Relaxed structures: P63/mmc Be(0001) on Fd-3m MgAl2O4(111)

14 cells of Be(0001) on 2 of MgAl2O4(111), with [5-4-10] along [1-10]; the film is strained by −4.7% and −4.7% in the plane and −1.7% along its normal. The learned potential PET-MAD placed the film on the substrate, for up to three pairs of terminations. DFT then relaxed up to 6 Å on each side of the interface, with the rest of the substrate held and the rest of the film rigid, and the same atoms of each slab alone.

The interface (Al32Be84Mg16O64), relaxed in r2SCAN+rVV10:
196
Lattice="-2.8502 4.9368 0 -8.5507 -4.9368 0 0 0 43.2" pbc="T T F"
Al -5.713 3.282 7.061
Mg -5.799 -3.348 7.44
Mg -2.748 1.707 7.514
O -2.879 -0.136 7.843
O -4.407 2.514 7.849
O -4.177 -2.411 7.861
O -7.181 -2.414 8.141
O -8.531 -0.075 8.144
O -9.865 -2.407 8.186
O -5.688 0.008 8.177
O -2.866 4.926 8.17
Al -8.509 -3.26 9.041
Al -9.927 -0.804 9.04
Al -7.168 -0.848 9.011
Al -4.369 -0.79 9.148
Al -5.72 1.55 9.149
Al -1.313 -0.759 9.174
O -2.849 -1.643 9.936
O -8.523 -1.63 10.119
O -4.382 0.762 10.219
O -7.317 -4.224 10.268
O -5.647 -1.461 10.28
O -1.308 0.702 10.275
O -6.938 0.78 10.283
O -2.896 3.453 10.275
Mg -5.743 -3.316 10.849
Mg -2.808 1.669 10.899
Al -8.542 -4.932 11.451
Al -5.72 -0.011 11.471
Mg -8.552 -1.647 12.012
Mg -2.849 -1.645 11.964
O -8.551 -3.468 12.693
O -10.129 -0.734 12.693
O -6.972 -0.734 12.693
O -4.429 -0.734 12.693
O -1.272 -0.734 12.693
O -5.7 1.469 12.693
O -5.7 -3.291 12.818
O -2.85 1.646 12.818
Al -7.126 -4.114 13.794
Al -5.7 -1.646 13.794
Al -7.126 0.823 13.794
Al -4.275 0.823 13.794
Al -1.425 0.823 13.794
Al -2.85 3.291 13.794
O -5.7 0 14.77
O 0 0 14.77
O -6.972 -2.557 14.895
O -4.429 -2.557 14.895
O -8.551 0.177 14.895
O -2.85 0.177 14.895
O -4.122 2.38 14.895
O -1.578 2.38 14.895
Mg -8.551 -1.646 15.54
Mg -2.85 -1.646 15.54
Al -5.7 -3.291 16.121
Al -2.85 1.646 16.121
Mg -5.7 0 16.703
Mg 0 0 16.703
O -6.972 -4.026 17.348
O -5.701 -1.823 17.348
O -7.279 0.911 17.348
O -4.122 0.911 17.348
O -1.578 0.911 17.348
O -2.85 3.114 17.348
O -8.551 -1.646 17.473
O -2.85 -1.646 17.473
Al -7.126 -2.468 18.449
Al -4.275 -2.468 18.449
Al -8.551 0 18.449
Al -2.85 0 18.449
Al -4.275 2.468 18.449
Al -1.425 2.468 18.449
O -5.7 -3.291 19.424
O -2.85 1.646 19.424
O -8.551 -3.114 19.55
O -9.823 -0.911 19.55
O -7.279 -0.911 19.55
O -4.122 -0.911 19.55
O -1.578 -0.911 19.55
O -5.7 1.822 19.55
Mg -5.704 -0.002 20.14
Mg -8.548 -4.935 20.276
Al -2.83 -1.629 20.743
Al -8.576 -1.663 20.777
Mg -8.561 1.628 21.331
Mg -2.843 1.663 21.336
O -4.13 -2.367 21.924
O -7.292 -2.423 21.996
O -8.588 -0.188 21.988
O -2.815 -0.144 22.006
O -4.407 2.582 21.994
O -9.844 -2.397 22.071
O -5.717 0.004 22.064
O -11.392 -0.006 22.303
Al -7.176 -0.843 23.023
Al -4.261 -0.834 23.003
Al -5.719 1.695 23.008
Al -8.518 -3.27 23.221
Al -9.944 -0.856 23.23
Al -4.3 4.099 23.208
O -2.907 -1.642 24.02
O -8.503 -1.645 24.078
O -5.72 -1.453 24.099
O -4.488 0.718 24.096
O -6.986 0.752 24.092
O -9.975 0.7 24.365
O -1.238 0.835 24.384
O -2.946 3.403 24.366
Mg -2.968 1.519 24.74
Mg -5.537 -3.166 24.838
Al -5.748 0.003 25.153
Be -10.037 0.344 25.898
Be -0.89 1.037 25.915
Be -3.158 3.627 25.922
Be -7.736 -2.676 27.126
Be -3.949 -1.895 27.11
Be -9.802 -1.761 27.109
Be -8.069 -0.495 27.071
Be -2.22 -0.492 27.147
Be -4.781 2.324 27.118
Be -6.004 -1.252 27.208
Be -4.333 0.23 27.203
Be -6.462 0.893 27.248
Be -2.731 1.658 27.237
Be -8.506 1.572 27.277
Be -8.489 -4.893 27.724
Be -6.93 -3.551 29.02
Be -8.891 -2.834 28.957
Be -5.207 -2.147 29.012
Be -7.271 -1.435 28.966
Be -9.337 -0.712 28.971
Be -3.55 -0.731 28.984
Be -5.609 -0.035 29.031
Be -7.702 0.659 29.019
Be -1.909 0.65 28.988
Be -3.967 1.42 28.997
Be -6.016 2.088 28.997
Be -2.324 2.827 29
Be -4.375 3.527 29.001
Be -7.664 -2.613 30.818
Be -9.695 -1.892 30.821
Be -3.972 -1.895 30.81
Be -6.018 -1.204 30.816
Be -8.073 -0.5 30.81
Be -2.326 -0.488 30.819
Be -10.101 0.217 30.835
Be -4.377 0.226 30.805
Be -6.442 0.913 30.817
Be -0.714 0.916 30.807
Be -8.475 1.624 30.833
Be -2.748 1.635 30.83
Be -4.798 2.334 30.819
Be -3.158 3.746 30.816
Be -6.84 -3.55 32.636
Be -8.876 -2.845 32.636
Be -5.211 -2.14 32.636
Be -7.247 -1.434 32.636
Be -9.283 -0.729 32.636
Be -3.583 -0.729 32.636
Be -11.319 -0.024 32.636
Be -5.618 -0.024 32.636
Be -7.654 0.681 32.636
Be -1.954 0.681 32.636
Be -3.99 1.387 32.636
Be -6.026 2.092 32.636
Be -2.361 2.797 32.636
Be -4.397 3.502 32.636
Be -7.654 -2.608 34.419
Be -9.69 -1.903 34.419
Be -3.989 -1.903 34.419
Be -6.025 -1.198 34.419
Be -8.061 -0.493 34.419
Be -2.36 -0.493 34.419
Be -10.097 0.212 34.419
Be -4.396 0.213 34.419
Be -6.432 0.918 34.419
Be -0.732 0.918 34.419
Be -8.468 1.623 34.419
Be -2.768 1.623 34.419
Be -4.803 2.328 34.419
Be -3.175 3.739 34.419
Be -6.838 -3.551 36.261
Be -8.874 -2.846 36.261
Be -5.21 -2.14 36.261
Be -7.245 -1.435 36.261
Be -9.281 -0.73 36.261
Be -3.581 -0.73 36.261
Be -11.317 -0.025 36.261
Be -5.617 -0.025 36.261
Be -7.653 0.681 36.261
Be -1.952 0.681 36.261
Be -3.988 1.386 36.261
Be -6.024 2.091 36.261
Be -2.359 2.796 36.261
Be -4.395 3.502 36.261

The strained slab of P63/mmc Be(0001) alone (Be84), relaxed in r2SCAN+rVV10:
84
Lattice="-2.8502 4.9368 0 -8.5507 -4.9368 0 0 0 22.4" pbc="T T F"
Be -7.683 -2.59 6.555
Be -9.719 -1.885 6.555
Be -4.018 -1.885 6.555
Be -6.054 -1.18 6.555
Be -8.09 -0.474 6.555
Be -2.389 -0.474 6.555
Be -10.126 0.231 6.555
Be -4.425 0.231 6.555
Be -6.461 0.936 6.555
Be -0.761 0.936 6.555
Be -8.497 1.641 6.555
Be -2.797 1.641 6.555
Be -4.832 2.347 6.555
Be -3.204 3.757 6.555
Be -6.85 -3.545 8.433
Be -8.886 -2.84 8.433
Be -5.221 -2.135 8.433
Be -7.257 -1.43 8.433
Be -9.293 -0.724 8.433
Be -3.592 -0.724 8.433
Be -11.329 -0.019 8.433
Be -5.628 -0.019 8.433
Be -7.664 0.686 8.433
Be -1.964 0.686 8.433
Be -3.999 1.391 8.433
Be -6.035 2.097 8.433
Be -2.371 2.802 8.433
Be -4.407 3.507 8.433
Be -7.655 -2.6 10.263
Be -9.691 -1.895 10.263
Be -3.99 -1.895 10.263
Be -6.026 -1.19 10.263
Be -8.062 -0.484 10.263
Be -2.362 -0.484 10.263
Be -10.098 0.221 10.263
Be -4.398 0.221 10.263
Be -6.433 0.926 10.263
Be -0.733 0.926 10.263
Be -8.469 1.631 10.263
Be -2.769 1.631 10.263
Be -4.805 2.337 10.263
Be -3.176 3.747 10.263
Be -6.844 -3.547 12.085
Be -8.88 -2.841 12.085
Be -5.216 -2.136 12.085
Be -7.252 -1.431 12.085
Be -9.287 -0.726 12.085
Be -3.587 -0.726 12.085
Be -11.323 -0.02 12.085
Be -5.623 -0.02 12.085
Be -7.659 0.685 12.085
Be -1.958 0.685 12.085
Be -3.994 1.39 12.085
Be -6.03 2.095 12.085
Be -2.365 2.801 12.085
Be -4.401 3.506 12.085
Be -7.658 -2.605 13.868
Be -9.694 -1.9 13.868
Be -3.994 -1.9 13.868
Be -6.029 -1.194 13.868
Be -8.065 -0.489 13.868
Be -2.365 -0.489 13.868
Be -10.101 0.216 13.868
Be -4.401 0.216 13.868
Be -6.437 0.921 13.868
Be -0.736 0.921 13.868
Be -8.473 1.626 13.868
Be -2.772 1.627 13.868
Be -4.808 2.332 13.868
Be -3.179 3.742 13.868
Be -6.843 -3.547 15.71
Be -8.879 -2.842 15.71
Be -5.214 -2.137 15.71
Be -7.25 -1.432 15.71
Be -9.286 -0.726 15.71
Be -3.585 -0.726 15.71
Be -11.322 -0.021 15.71
Be -5.621 -0.021 15.71
Be -7.657 0.684 15.71
Be -1.957 0.684 15.71
Be -3.993 1.389 15.71
Be -6.028 2.095 15.71
Be -2.364 2.8 15.71
Be -4.4 3.505 15.71
